Relaxed point defects in NaTa7Nb2C9 (P1)

Each is one defect in a periodic cell, named by the atoms that it adds and removes. Nearby atoms may have rearranged, and its site needn't be the most stable one. Unless it was free, the lattice is the bulk crystal's, which may come from another functional.

One interstitial He atom (C36HeNa4Nb8Ta28), relaxed in r2SCAN with the lattice free:
77
Lattice="-3.6538 -3.0798 -7.5627 -11.0231 0.0052 0.0285 -3.6783 10.8245 -0.0061" pbc="T T T"
Na -8.294 2.309 -7.553
Na -7.373 7.721 -7.556
Na -13.799 2.309 -7.539
Na -12.885 7.72 -7.545
C -11.081 -1.802 -7.159
C -5.569 -1.795 -7.168
C -15.675 3.611 -7.151
C -10.166 3.611 -7.163
Ta -7.441 -0.673 -6.755
Ta -6.511 4.727 -6.76
Ta -12.942 -0.677 -6.737
Ta -12.029 4.725 -6.72
C -14.752 0.56 -6.374
C -9.248 0.561 -6.382
C -13.836 5.966 -6.374
C -8.32 5.963 -6.387
Nb -11.077 1.805 -6.17
Nb -5.569 1.816 -6.182
Nb -15.664 7.225 -6.156
Nb -10.151 7.227 -6.169
C -8.272 -2.29 -5.617
C -2.755 -2.294 -5.63
C -12.871 3.112 -5.61
C -7.359 3.122 -5.628
Ta -10.171 -1.049 -5.375
Ta -4.634 -1.023 -5.396
Ta -14.756 4.362 -5.354
Ta -9.239 4.357 -5.372
C -11.957 0.145 -4.899
C -6.451 0.142 -4.913
C -11.044 5.544 -4.901
C -5.527 5.549 -4.926
Ta -13.669 1.374 -4.56
Ta -8.163 1.383 -4.581
Ta -12.761 6.781 -4.559
Ta -7.227 6.773 -4.6
Ta -1.991 -1.499 -3.76
Ta -6.587 3.911 -3.755
Ta -7.594 -1.447 -3.749
Ta -12.113 3.908 -3.746
C -9.222 -0.253 -3.424
C -3.682 -0.283 -3.435
C -13.794 5.137 -3.419
C -8.276 5.127 -3.434
He -9.482 8.179 -3.422
Ta -5.55 0.782 -2.964
Ta -4.629 6.198 -2.98
Ta -11.06 0.792 -2.95
Ta -10.173 6.114 -2.946
C -7.325 2.162 -2.666
C -11.915 7.58 -2.661
C -6.406 7.582 -2.673
C -12.849 2.17 -2.65
Nb -9.067 3.473 -2.151
Nb -3.573 3.488 -2.166
Nb -13.684 8.909 -2.138
Nb -8.094 8.928 -2.083
C -6.444 -0.809 -1.977
C -11.035 4.584 -1.956
C -5.524 4.614 -1.978
C -11.953 -0.791 -1.946
Ta -8.288 0.586 -1.47
Ta -2.766 0.587 -1.493
Ta -12.903 5.989 -1.476
Ta -7.368 5.993 -1.495
C -10.073 1.739 -1.178
C -4.558 1.74 -1.195
C -3.638 7.148 -1.201
C -9.151 7.166 -1.197
Ta -11.849 2.902 -0.798
Ta -6.334 2.909 -0.817
Ta -10.937 8.313 -0.791
Ta -5.394 8.319 -0.818
C -8.189 4.143 -0.4
C -2.687 4.146 -0.415
C -12.787 9.562 -0.39
C -7.25 9.566 -0.387
